Relaxed structures from a DFT study of the asymmetric 80° grain boundary (5 1 2)/(1 -1 -10) in Os2Al3-type Ru2Al3

They can include metastable forms and reference structures, such as a clean host or a free molecule. Learned potentials proposed many of the starting structures, and made any amorphous part.

A form of the boundary (156 Al and 104 Ru atoms), relaxed in r2SCAN:
260
Lattice="8.6729 0 -0.0064 -0.061 13.0142 -0.0051 -3.1111 -1.4776 32" pbc="T T T"
Al 1.488 2.816 0.078
Ru 4.734 8.597 0.165
Al 7.858 1.281 0.318
Ru 2.232 6.928 0.412
Al 5.495 12.749 0.532
Al 8.522 5.339 0.668
Ru 3.085 11.136 0.76
Al 6.228 3.8 0.905
Ru 0.585 9.469 1.015
Al 3.931 2.263 1.119
Al 6.863 7.87 1.279
Ru 1.538 0.658 1.365
Al 4.556 6.335 1.544
Ru 7.642 12 1.598
Al 2.272 4.788 1.743
Al 5.222 10.386 1.837
Ru -0.085 3.206 2
Al 2.926 8.832 2.085
Ru 6.057 1.519 2.235
Al 0.633 7.322 2.311
Al 3.676 -0.074 2.441
Ru 6.915 5.724 2.594
Al 1.267 11.409 2.71
Ru 4.411 4.017 2.852
Al 7.657 9.874 2.922
Al 2.067 2.415 3.054
Ru 5.264 8.285 3.212
Al -0.215 0.9 3.261
Ru 2.727 6.558 3.452
Al 6.034 12.376 3.456
Al 0.421 5.038 3.689
Ru 3.605 10.792 3.724
Al 6.75 3.464 3.868
Ru 1.12 9.106 4.005
Al 4.47 1.85 4.195
Al 7.398 7.533 4.234
Ru 2.173 0.276 4.414
Al 5.105 5.967 4.519
Ru 8.133 11.671 4.625
Al 2.789 4.331 4.696
Al 5.716 10.152 4.852
Ru 0.532 2.855 5.031
Al 3.448 8.452 5.072
Ru 6.702 1.089 5.163
Al 1 7.071 5.548
Al 4.287 12.472 5.517
Ru 7.551 5.454 5.611
Al 1.786 11.022 5.603
Al -0.537 9.476 5.821
Ru 4.85 3.645 5.967
Al 0.356 0.523 6.082
Al 2.654 2.019 6.235
Ru 3.221 6.144 6.317
Ru 5.928 8.139 6.28
Al 7.172 3.194 6.427
Al 1.176 4.707 6.725
Ru 1.741 8.983 7.04
Ru 6.114 11.328 7.037
Al 5.75 5.854 7.219
Al 5.731 1.125 7.3
Al 4.171 9.633 7.462
Ru -0.459 1.85 8.089
Ru -0.549 7.095 8.115
Al 3.744 4.376 8.238
Al -0.506 9.645 8.282
Al 3.928 12.315 8.344
Al -0.611 12.392 8.292
Ru 3.73 1.834 8.422
Ru 3.878 7.258 8.425
Al -0.686 4.541 8.455
Al 6.07 7.911 9.165
Al 1.8 10.649 9.214
Ru 1.758 0.181 9.32
Ru 1.639 5.346 9.345
Al 1.582 7.877 9.265
Al 1.574 2.768 9.43
Ru 6.055 0.181 9.522
Al 6.007 2.74 9.485
Al 5.893 10.726 9.49
Ru 5.931 5.396 9.63
Al -0.489 6.124 10.513
Al 3.833 8.817 10.532
Ru -0.507 11.278 10.468
Al -0.431 0.932 10.63
Al 3.727 6.098 10.587
Ru -0.526 3.577 10.723
Ru 3.83 3.589 10.704
Al -0.533 8.786 10.723
Ru 3.795 11.36 10.651
Al 3.852 0.902 10.779
Ru 1.657 9.513 11.631
Al 1.663 4.312 11.713
Ru 5.971 9.503 11.682
Al 1.601 12.157 11.745
Al 5.974 4.248 11.846
Al 5.969 6.98 11.838
Ru 1.667 1.789 11.914
Ru 6.017 1.773 11.946
Al 1.629 7.033 11.889
Al 5.984 12.123 11.86
Ru -0.536 7.665 12.911
Ru 3.808 7.672 12.892
Al -0.498 2.45 12.982
Al 3.841 2.48 12.987
Al -0.525 10.318 12.975
Al 3.802 10.287 13.005
Ru -0.481 -0.067 13.067
Ru 3.848 -0.04 13.142
Al -0.507 5.149 13.076
Al 3.805 5.158 13.096
Al 1.672 0.645 14.138
Ru 5.989 5.845 14.118
Ru 1.645 5.865 14.124
Al 6.027 0.632 14.165
Al 1.643 8.522 14.166
Al 5.968 8.501 14.168
Ru 1.632 11.142 14.242
Al 1.665 3.35 14.269
Al 6.006 3.319 14.322
Ru 5.965 11.136 14.265
Ru -0.498 4.029 15.342
Ru 3.826 4.024 15.343
Al -0.539 11.827 15.311
Al 3.793 11.81 15.342
Al -0.521 6.67 15.396
Al 3.816 6.674 15.388
Ru -0.534 9.315 15.433
Al -0.493 1.518 15.504
Al 3.844 1.499 15.498
Ru 3.805 9.309 15.46
Ru 1.673 2.215 16.537
Al 1.634 10.025 16.499
Al 5.971 10.006 16.493
Ru 6.011 2.209 16.564
Al 1.661 4.85 16.609
Al 5.998 4.854 16.601
Al 1.684 -0.286 16.655
Al 6.016 -0.303 16.686
Ru 1.651 7.5 16.654
Ru 5.975 7.495 16.655
Ru -0.487 0.388 17.732
Al -0.529 8.205 17.675
Al 3.812 8.174 17.728
Ru 3.846 0.382 17.755
Al -0.491 3.023 17.829
Al 3.834 3.002 17.831
Al -0.549 10.892 17.833
Ru -0.512 5.679 17.879
Ru 3.832 5.659 17.873
Al 3.806 10.879 17.86
Al 1.672 6.366 18.901
Al 5.984 6.375 18.921
Ru 1.629 11.564 18.855
Ru 5.958 11.591 18.93
Al 1.676 1.237 18.992
Al 6.002 1.206 19.022
Al 1.636 9.044 19.01
Al 5.975 9.074 19.015
Ru 1.669 3.852 19.105
Ru 6.013 3.859 19.086
Al -0.507 -0.599 20.137
Al 3.849 4.491 20.108
Ru 3.811 9.735 20.083
Ru -0.539 9.751 20.051
Al -0.492 4.545 20.159
Al -0.497 7.276 20.151
Al 3.876 -0.633 20.252
Ru -0.494 2.021 20.315
Al 3.815 7.212 20.284
Ru 3.82 2.011 20.366
Al 1.625 10.623 21.218
Ru 1.682 0.164 21.346
Al 6.01 2.738 21.274
Ru 1.647 7.935 21.293
Ru 6.004 7.947 21.274
Al 1.75 5.426 21.41
Al 5.908 10.592 21.367
Ru 5.984 0.246 21.529
Al 1.645 2.707 21.465
Al 5.967 5.4 21.484
Ru -0.454 6.128 22.367
Al -0.416 0.798 22.507
Al -0.53 8.784 22.512
Ru -0.577 11.343 22.475
Al 3.903 8.756 22.568
Al 3.895 3.647 22.732
Ru 3.838 6.178 22.652
Ru 3.719 11.343 22.677
Al 3.677 0.875 22.783
Al -0.593 3.613 22.832
Al 6.163 6.983 23.543
Ru 1.599 4.266 23.572
Ru 1.747 9.69 23.575
Al 6.089 -0.868 23.705
Al 1.549 -0.791 23.654
Al 5.983 1.879 23.715
Al 1.733 7.149 23.759
Ru 6.026 4.429 23.882
Ru 5.936 9.674 23.908
Al 1.306 1.891 24.535
Al -0.254 10.399 24.697
Al -0.273 5.67 24.778
Ru -0.637 0.196 24.96
Ru 3.736 2.541 24.958
Al 4.301 6.817 25.272
Al -1.695 8.33 25.57
Ru -0.451 3.385 25.718
Ru 2.257 5.38 25.68
Al 2.823 9.505 25.762
Al 5.121 11.001 25.915
Ru 0.628 7.879 26.03
Al 6.014 2.048 26.176
Al 3.691 0.502 26.394
Al 4.477 4.453 26.45
Ru -2.074 6.07 26.386
Al 1.19 -0.948 26.48
Ru -1.225 10.435 26.834
Al 2.029 3.072 26.925
Ru 4.945 8.669 26.966
Al -0.238 1.372 27.145
Al 2.689 7.193 27.301
Ru -2.656 -0.147 27.372
Al 0.372 5.557 27.478
Ru 3.305 11.248 27.583
Al -1.921 3.991 27.764
Al 1.008 9.674 27.802
Ru 4.358 2.418 27.992
Al -1.273 8.06 28.129
Ru 1.872 0.732 28.273
Al 5.057 6.486 28.308
Al -0.557 -0.852 28.541
Ru 2.75 4.966 28.545
Al 5.693 10.624 28.736
Ru 0.214 3.239 28.785
Al 3.41 9.109 28.943
Al -2.179 1.65 29.076
Ru 1.066 7.507 29.145
Al 4.21 0.115 29.287
Ru -1.437 5.8 29.404
Al 1.801 11.598 29.556
Al 4.844 4.202 29.687
Ru -0.579 10.005 29.763
Al 2.551 2.692 29.912
Ru 5.563 8.319 29.997
Al 0.255 1.138 30.16
Al 3.205 6.736 30.254
Ru -2.165 -0.476 30.399
Al 0.921 5.19 30.453
Ru 3.939 10.866 30.632
Al -1.386 3.654 30.718
Al 1.547 9.261 30.878
Ru 4.892 2.055 30.982
Al -0.75 7.724 31.092
Ru 2.392 0.388 31.237
Al -3.045 6.185 31.329
Al -0.018 -1.225 31.465
Ru 3.245 4.596 31.585
Al -2.38 10.243 31.679
Ru 0.743 2.927 31.832
Al 3.989 8.708 31.919

A form of the boundary (162 Al and 108 Ru atoms), relaxed in r2SCAN:
270
Lattice="8.6729 0 -0.0029 -0.061 13.0142 0.0038 2.4625 -3.2772 33.1169" pbc="T T T"
Al 1.448 9.305 0.064
Ru 4.77 2.104 0.184
Al 7.821 7.774 0.299
Ru 2.254 0.428 0.416
Al 5.527 6.236 0.539
Al 8.489 11.845 0.668
Ru 3.136 4.637 0.786
Al 6.197 10.299 0.886
Ru 0.619 2.962 1.038
Al 3.896 8.76 1.12
Al 6.911 1.364 1.273
Ru 1.496 7.158 1.369
Al 4.548 12.84 1.49
Ru 7.67 5.489 1.641
Al 2.254 11.297 1.714
Al 5.269 3.881 1.866
Ru 8.525 9.693 1.965
Al 2.951 2.361 2.103
Ru 6.025 8.017 2.235
Al 0.658 0.833 2.339
Al 3.637 6.422 2.463
Ru 6.89 12.24 2.588
Al 1.333 4.89 2.727
Ru 4.403 10.548 2.815
Al 7.699 3.347 2.936
Al 1.997 8.939 3.034
Ru 5.32 1.752 3.202
Al 8.388 7.411 3.311
Ru 2.801 0.089 3.381
Al 6.072 5.848 3.501
Al 0.355 11.496 3.624
Ru 3.685 4.266 3.785
Al 6.711 9.954 3.905
Ru 1.134 2.627 4.061
Al 4.402 8.385 4.128
Al 7.445 1.043 4.296
Ru 2.075 6.823 4.387
Al 5.089 12.488 4.468
Al 2.776 10.946 4.625
Ru 8.18 5.106 4.687
Al 5.829 3.534 4.885
Ru 0.438 9.378 4.952
Al 3.511 2.03 5.083
Ru 6.559 7.59 5.213
Al 1.143 0.48 5.292
Al 4.224 6.008 5.432
Ru 7.525 11.9 5.633
Al 1.87 4.53 5.731
Ru 4.83 10.163 5.868
Al 8.194 3.032 6.085
Al 2.549 8.742 6.123
Al 8.978 6.958 6.219
Ru 3.266 -0.235 6.287
Ru 5.952 1.451 6.313
Al 6.589 5.397 6.624
Al 7.18 9.54 6.602
Al 1.136 11.201 6.677
Ru 4.29 3.898 6.87
Ru 1.729 2.254 7.035
Al 5.016 7.906 7.081
Al 5.572 12.161 7.089
Ru 2.701 6.568 7.339
Al 8.122 0.787 7.412
Ru 0.571 8.938 7.847
Al 3.916 1.484 7.921
Ru 8.682 4.738 7.932
Ru 7.254 7.246 8.216
Al 7.869 11.432 8.325
Al 3.338 11.538 8.306
Al 2.361 4.447 8.426
Al 6.239 2.88 8.535
Ru 3.428 9.059 8.53
Al 4.881 5.469 8.645
Ru 1.279 -0.09 9.098
Al 1.161 6.907 9.191
Ru 5.63 0.155 9.304
Al 0.825 2.449 9.269
Al 5.477 10.553 9.495
Al 5.317 7.851 9.634
Al 1.295 10.381 9.635
Ru 3.57 2.972 9.874
Al 7.484 5.829 10.185
Al 7.762 0.779 10.545
Ru 3.293 6.078 10.508
Al 7.784 8.659 10.48
Al 3.402 0.634 10.64
Ru 7.692 3.489 10.605
Ru 3.359 11.204 10.7
Ru 7.683 11.209 10.655
Al 3.168 8.67 10.918
Al 5.327 4.185 11.189
Al 1.448 4.254 11.151
Ru 1.261 1.742 11.698
Ru 5.517 9.4 11.718
Al 1.238 -0.873 11.775
Al 5.578 -0.91 11.826
Ru 5.582 1.758 11.8
Ru 1.109 9.523 11.939
Al 5.367 6.895 12.032
Al 1.244 6.977 11.955
Al 3.404 2.461 12.71
Ru 7.666 7.602 12.837
Al 7.748 2.431 12.854
Al 7.695 5.119 12.884
Ru 7.743 -0.054 13.034
Al 3.349 5.302 13.041
Al 7.601 10.242 13.048
Ru 3.386 -0.045 13.076
Ru 3.322 7.755 13.139
Al 3.36 10.322 13.095
Al 1.222 0.691 14.063
Al 5.563 0.695 14.062
Al 1.24 3.415 14.079
Al 5.535 3.398 14.087
Ru 1.17 5.907 14.181
Ru 5.533 5.909 14.221
Al 5.554 8.515 14.239
Al 1.117 8.483 14.297
Ru 1.164 11.17 14.288
Ru 5.501 11.162 14.275
Ru 7.716 4.044 15.181
Ru 3.372 4.071 15.216
Al 7.734 -1.157 15.301
Al 3.386 -1.149 15.337
Al 3.389 1.552 15.344
Al 7.723 1.53 15.364
Al 7.695 6.681 15.395
Al 3.338 6.67 15.488
Ru 3.342 9.347 15.52
Ru 7.668 9.321 15.485
Ru 1.223 2.241 16.377
Ru 5.547 2.236 16.39
Al 5.501 10.029 16.546
Al 9.847 10.038 16.544
Al 5.563 -0.282 16.573
Al 9.889 -0.291 16.572
Al 5.532 4.873 16.559
Al 9.868 4.873 16.556
Ru 5.517 7.511 16.729
Ru 9.84 7.506 16.741
Ru 3.395 0.426 17.634
Ru 7.721 0.4 17.598
Al 7.726 3.077 17.631
Al 3.369 3.066 17.723
Al 3.341 8.216 17.755
Al 7.674 8.195 17.775
Al 3.329 10.904 17.818
Al 7.677 10.895 17.782
Ru 3.348 5.702 17.938
Ru 7.691 5.675 17.903
Ru 5.562 -1.415 18.844
Ru 9.9 -1.423 18.831
Al 9.947 1.263 18.822
Al 5.509 1.232 18.88
Ru 5.531 3.838 18.897
Ru 9.893 3.84 18.937
Al 5.529 6.348 19.032
Al 9.823 6.331 19.039
Al 5.501 9.052 19.057
Al 9.841 9.056 19.056
Al 7.703 -0.575 20.024
Ru 7.742 1.992 19.98
Ru 7.677 9.792 20.043
Al 3.462 -0.496 20.07
Al 7.714 4.445 20.078
Ru 3.321 9.8 20.085
Al 3.369 4.628 20.235
Ru 3.398 2.144 20.282
Al 3.315 7.316 20.264
Al 7.659 7.286 20.408
Al 5.697 2.852 21.086
Ru 9.955 0.223 21.18
Al 9.82 2.77 21.164
Ru 5.481 7.989 21.319
Al 9.825 10.62 21.344
Al 5.485 10.657 21.293
Ru 5.546 0.347 21.4
Ru 9.803 8.005 21.421
Al 5.737 5.561 21.93
Al 9.615 5.492 21.968
Al 7.895 1.077 22.201
Ru 7.705 -1.457 22.419
Ru 3.38 -1.462 22.464
Ru 3.372 6.258 22.514
Al 7.662 9.113 22.479
Al 3.279 1.088 22.639
Ru 7.77 3.668 22.61
Al 3.301 8.968 22.574
Al 3.58 3.918 22.933
Ru 7.494 6.774 23.244
Al 9.769 -0.634 23.484
Al 5.746 1.895 23.485
Al 5.587 -0.806 23.624
Al 10.238 7.298 23.85
Ru 5.433 9.592 23.815
Al 9.903 2.839 23.928
Ru 9.784 9.837 24.021
Al 6.182 4.278 24.474
Ru 7.636 0.688 24.589
Al 4.824 6.867 24.584
Al 8.703 5.3 24.692
Al 7.726 -1.791 24.813
Al 3.195 -1.686 24.794
Ru 3.809 2.5 24.903
Ru 2.382 5.009 25.187
Al 7.147 8.262 25.198
Ru 10.493 0.809 25.272
Al 2.941 8.96 25.707
Ru 8.362 3.178 25.78
Al 5.492 -2.414 26.03
Al 6.048 1.841 26.038
Ru 9.334 7.493 26.084
Ru 6.774 5.849 26.249
Al 9.927 -1.454 26.441
Al 3.883 0.207 26.517
Al 4.474 4.35 26.494
Ru 5.112 8.296 26.805
Ru 7.798 9.982 26.831
Al 2.085 2.788 26.899
Al 8.514 1.005 26.995
Al 2.869 6.715 27.034
Ru 6.233 -0.416 27.25
Al 9.193 5.217 27.387
Ru 3.539 -2.153 27.486
Al 6.84 3.738 27.686
Al 9.92 9.266 27.826
Ru 4.505 2.157 27.905
Al 7.553 7.717 28.036
Ru 10.625 0.369 28.167
Al 5.235 6.213 28.234
Ru 2.883 4.641 28.432
Al 8.288 -1.199 28.494
Al 5.974 -2.741 28.65
Ru 8.988 2.923 28.732
Al 3.618 8.704 28.822
Al 6.662 1.361 28.991
Ru 9.929 7.12 29.057
Al 4.352 -0.208 29.214
Ru 7.378 5.48 29.333
Al 10.708 -1.75 29.495
Al 4.992 3.899 29.618
Ru 8.262 9.658 29.738
Al 2.676 2.336 29.808
Ru 5.744 7.994 29.916
Al 9.067 0.807 30.085
Al 3.365 6.4 30.183
Ru 6.661 -0.801 30.303
Al 9.731 4.857 30.392
Ru 4.174 -2.493 30.53
Al 7.426 3.324 30.656
Al 10.406 8.914 30.78
Ru 5.038 1.729 30.884
Al 8.113 7.386 31.016
Ru 2.539 0.053 31.154
Al 5.794 5.866 31.253
Al 8.809 -1.55 31.405
Ru 3.393 4.258 31.478
Al 6.515 -3.093 31.629
Ru 9.567 2.588 31.749
Al 4.152 8.383 31.845
Al 7.168 0.986 31.998
Ru 10.444 6.785 32.081
Al 4.867 -0.553 32.233
Ru 7.927 5.11 32.332
Al 2.574 -2.099 32.45
Al 5.536 3.51 32.58
Ru 8.809 9.319 32.703
Al 3.242 1.972 32.819
Ru 6.293 7.643 32.935
Al 9.615 0.441 33.054

A form of the boundary (156 Al and 104 Ru atoms), relaxed in r2SCAN:
260
Lattice="8.6729 0 0.0003 -0.061 13.0142 -0.0066 -1.3132 0.4399 31.9071" pbc="T T T"
Ru 4.757 2.08 0.135
Al 1.437 9.323 0.101
Al 7.816 7.79 0.311
Ru 2.262 0.427 0.429
Al 5.521 6.244 0.528
Al 8.5 11.838 0.655
Ru 3.124 4.634 0.753
Al 6.19 10.311 0.924
Ru 0.614 2.941 1.029
Al 3.888 8.78 1.13
Al 6.899 1.364 1.26
Ru 1.492 7.165 1.388
Al 4.55 12.844 1.536
Ru 7.663 5.493 1.588
Al 5.275 3.868 1.777
Al 2.24 11.311 1.763
Ru 8.528 9.704 1.987
Al 2.948 2.352 2.097
Ru 6.011 8.04 2.237
Al 0.651 0.765 2.336
Al 3.615 6.46 2.451
Ru 6.935 12.236 2.593
Al 1.328 4.874 2.66
Al 7.641 3.356 2.893
Ru 4.363 10.551 2.879
Al 2.003 8.937 3.06
Ru 5.32 1.774 3.167
Al 8.359 7.432 3.286
Al 6.029 5.854 3.448
Ru 2.747 13.054 3.543
Ru 3.744 4.328 3.674
Al 0.347 11.452 3.705
Ru 1.049 2.559 4.023
Al 6.725 9.959 3.959
Al 4.426 8.412 4.126
Al 7.41 1.102 4.325
Al 5.217 12.339 4.415
Ru 2.084 6.82 4.486
Ru 8.173 5.157 4.565
Al 2.657 10.847 4.808
Al 3.405 2.137 4.931
Al 5.851 3.631 4.967
Ru 0.464 9.299 4.976
Ru 6.513 7.641 5.206
Al 1.076 0.443 5.301
Al 1.939 4.435 5.321
Al 4.36 6.066 5.556
Ru 7.585 11.975 5.783
Ru 4.81 10.232 5.992
Ru 5.552 1.237 6.075
Al -0.032 6.983 6.109
Al 8.354 3.403 6.237
Al 2.91 8.59 6.164
Al 3.456 12.845 6.364
Ru 3.967 3.927 6.646
Al 7.312 9.648 6.649
Ru 6.639 5.324 7.005
Ru 1.68 2.088 7.099
Al 7.825 1.038 7.278
Ru 1.37 10.195 7.419
Ru 1.128 5.144 7.453
Al 5.922 2.994 7.632
Al 5.642 7.71 7.561
Al 5.756 12.158 7.575
Al 1.316 12.634 7.785
Al 1.499 7.589 7.965
Al 3.661 5.836 8.596
Ru 7.932 8.408 8.705
Ru 3.598 8.498 8.679
Al 3.548 11.01 8.728
Ru 3.765 0.65 8.772
Al 3.396 3.142 8.796
Ru 8.048 3.096 8.801
Al 8.006 11.015 8.864
Al 7.993 5.849 9.003
Al 6.063 1.307 9.689
Al 1.351 1.45 9.662
Ru 5.791 6.695 9.875
Al 5.934 4.207 10.036
Al 1.332 4.253 10.011
Al 5.804 9.25 9.994
Al 1.437 9.327 9.995
Ru 5.793 11.864 10.05
Ru 1.514 6.695 10.124
Ru 1.468 11.933 10.08
Ru 3.647 4.774 10.969
Al 7.954 12.635 11.042
Al 3.638 12.615 11.08
Al 3.725 2.275 11.207
Al 3.69 7.467 11.158
Al 7.946 7.519 11.207
Ru 3.638 10.118 11.235
Ru 7.958 10.124 11.247
Al 7.989 2.465 11.261
Ru 7.968 4.937 11.279
Al 1.51 0.529 12.343
Ru 1.509 3.051 12.269
Ru 5.829 3.073 12.332
Al 1.467 10.821 12.338
Al 5.792 10.805 12.335
Al 5.857 0.543 12.395
Al 1.515 5.653 12.437
Al 5.761 5.702 12.358
Ru 1.472 8.33 12.471
Ru 5.803 8.316 12.457
Ru 3.678 1.196 13.442
Ru 8.017 1.212 13.433
Al 3.65 3.852 13.528
Al 3.636 9.014 13.492
Al 7.976 9.023 13.518
Al 8.014 3.842 13.618
Ru 3.647 6.494 13.629
Al 3.629 11.709 13.642
Al 7.961 11.717 13.621
Ru 7.98 6.519 13.673
Al 1.501 2.031 14.723
Al 1.474 7.203 14.707
Al 5.81 7.198 14.701
Ru 1.455 12.413 14.659
Ru 5.796 12.411 14.674
Al 5.845 2.025 14.753
Ru 1.499 4.675 14.837
Ru 5.821 4.683 14.83
Al 1.474 9.893 14.845
Al 5.796 9.894 14.842
Al -0.678 5.378 15.895
Al 3.66 5.36 15.876
Ru 3.636 10.603 15.906
Ru 7.968 10.595 15.883
Al -0.717 13.226 15.947
Al 3.619 13.226 15.947
Ru -0.668 2.843 16.024
Ru 3.664 2.835 16.001
Al -0.695 8.06 16.012
Al 3.64 8.078 16.031
Al 1.504 3.544 17.065
Al 5.826 3.545 17.063
Ru 1.479 8.755 17.078
Ru 5.801 8.763 17.071
Ru 1.504 1.027 17.233
Ru 5.845 1.025 17.249
Al 1.49 6.24 17.206
Al 5.826 6.235 17.2
Al 1.455 11.413 17.155
Al 5.799 11.407 17.184
Ru -0.68 6.919 18.235
Al -0.661 1.721 18.287
Al 3.671 1.729 18.265
Ru 3.653 6.944 18.278
Al -0.714 9.596 18.289
Al -0.676 4.415 18.389
Al 3.664 4.424 18.415
Al 3.65 9.586 18.379
Ru -0.717 12.226 18.474
Ru 3.622 12.242 18.466
Ru 5.828 5.108 19.436
Ru 1.497 5.122 19.45
Al 1.539 7.736 19.55
Al 5.785 7.785 19.471
Al 1.443 12.895 19.513
Al 1.508 2.633 19.572
Al 5.833 2.617 19.569
Ru 1.471 10.365 19.575
Ru 5.791 10.387 19.639
Al 5.79 12.909 19.564
Ru -0.668 8.501 20.629
Al -0.689 10.973 20.646
Ru -0.658 3.314 20.661
Ru 3.662 3.32 20.672
Al -0.646 5.919 20.7
Al 3.61 5.971 20.749
Al 3.575 11.163 20.701
Al 3.662 0.823 20.827
Al -0.654 0.803 20.866
Ru 3.653 8.664 20.938
Ru 5.832 1.505 21.828
Ru 5.785 6.743 21.783
Ru 1.507 1.574 21.858
Al 5.863 4.111 21.912
Al 1.496 4.188 21.913
Al 1.366 9.231 21.872
Al 5.968 9.185 21.896
Ru 1.509 6.743 22.032
Al 5.949 11.988 22.245
Al 1.237 12.131 22.219
Al -0.693 7.589 22.904
Al -0.706 2.423 23.044
Ru -0.748 10.342 23.106
Al 3.904 10.296 23.112
Ru 3.535 12.788 23.136
Al 3.752 2.428 23.18
Ru 3.702 4.94 23.228
Ru -0.632 5.03 23.203
Al 3.639 7.602 23.312
Al 5.801 5.849 23.942
Al 5.984 0.803 24.122
Al 1.544 1.28 24.332
Al 1.658 5.728 24.347
Al 1.378 10.444 24.276
Ru 5.93 3.243 24.488
Ru 6.172 8.294 24.455
Al -0.525 12.4 24.63
Ru 5.62 11.35 24.809
Ru 0.661 8.114 24.902
Al -0.012 3.79 25.258
Ru 3.333 9.511 25.262
Al 3.844 0.593 25.543
Al 4.39 4.848 25.743
Al -1.054 10.035 25.671
Al 7.332 6.455 25.799
Ru 1.748 12.201 25.832
Ru 2.49 3.206 25.915
Ru -0.285 1.463 26.124
Al 2.94 7.372 26.351
Al 5.361 9.003 26.586
Al 6.224 12.995 26.606
Ru 0.787 5.797 26.702
Ru 6.836 4.139 26.931
Al 1.449 9.807 26.941
Al 3.895 11.301 26.976
Al 4.643 2.591 27.099
Ru -0.873 8.281 27.343
Ru 5.216 6.618 27.421
Al 2.083 1.099 27.492
Al -0.11 12.336 27.582
Al 2.874 5.026 27.781
Al 0.575 3.479 27.949
Ru 6.251 10.879 27.884
Al 6.953 1.986 28.202
Ru 3.556 9.11 28.234
Ru 4.492 13.398 28.358
Al 1.27 7.584 28.459
Al -1.059 6.005 28.621
Ru 1.98 11.664 28.74
Al 5.297 4.501 28.847
Ru 2.937 2.887 29.028
Al -0.341 10.082 29.014
Al 5.972 8.564 29.248
Ru 0.365 1.202 29.314
Al 3.685 6.978 29.456
Al 6.649 12.673 29.572
Ru 1.289 5.398 29.671
Al 4.352 11.086 29.81
Ru -1.228 3.734 29.921
Al 5.06 2.127 30.145
Al 2.025 9.57 30.13
Ru -0.363 7.945 30.32
Al 2.75 0.594 30.372
Ru 5.807 6.273 30.519
Al 0.401 12.074 30.648
Al 3.412 4.658 30.778
Ru 6.686 10.497 30.879
Al 1.11 3.127 30.984
Ru 4.176 8.804 31.155
Al -1.2 1.6 31.253
Al 1.779 7.194 31.379
Ru 5.038 13.011 31.478
Al -0.516 5.648 31.596
Al 5.862 4.115 31.806
Ru 2.543 11.358 31.773
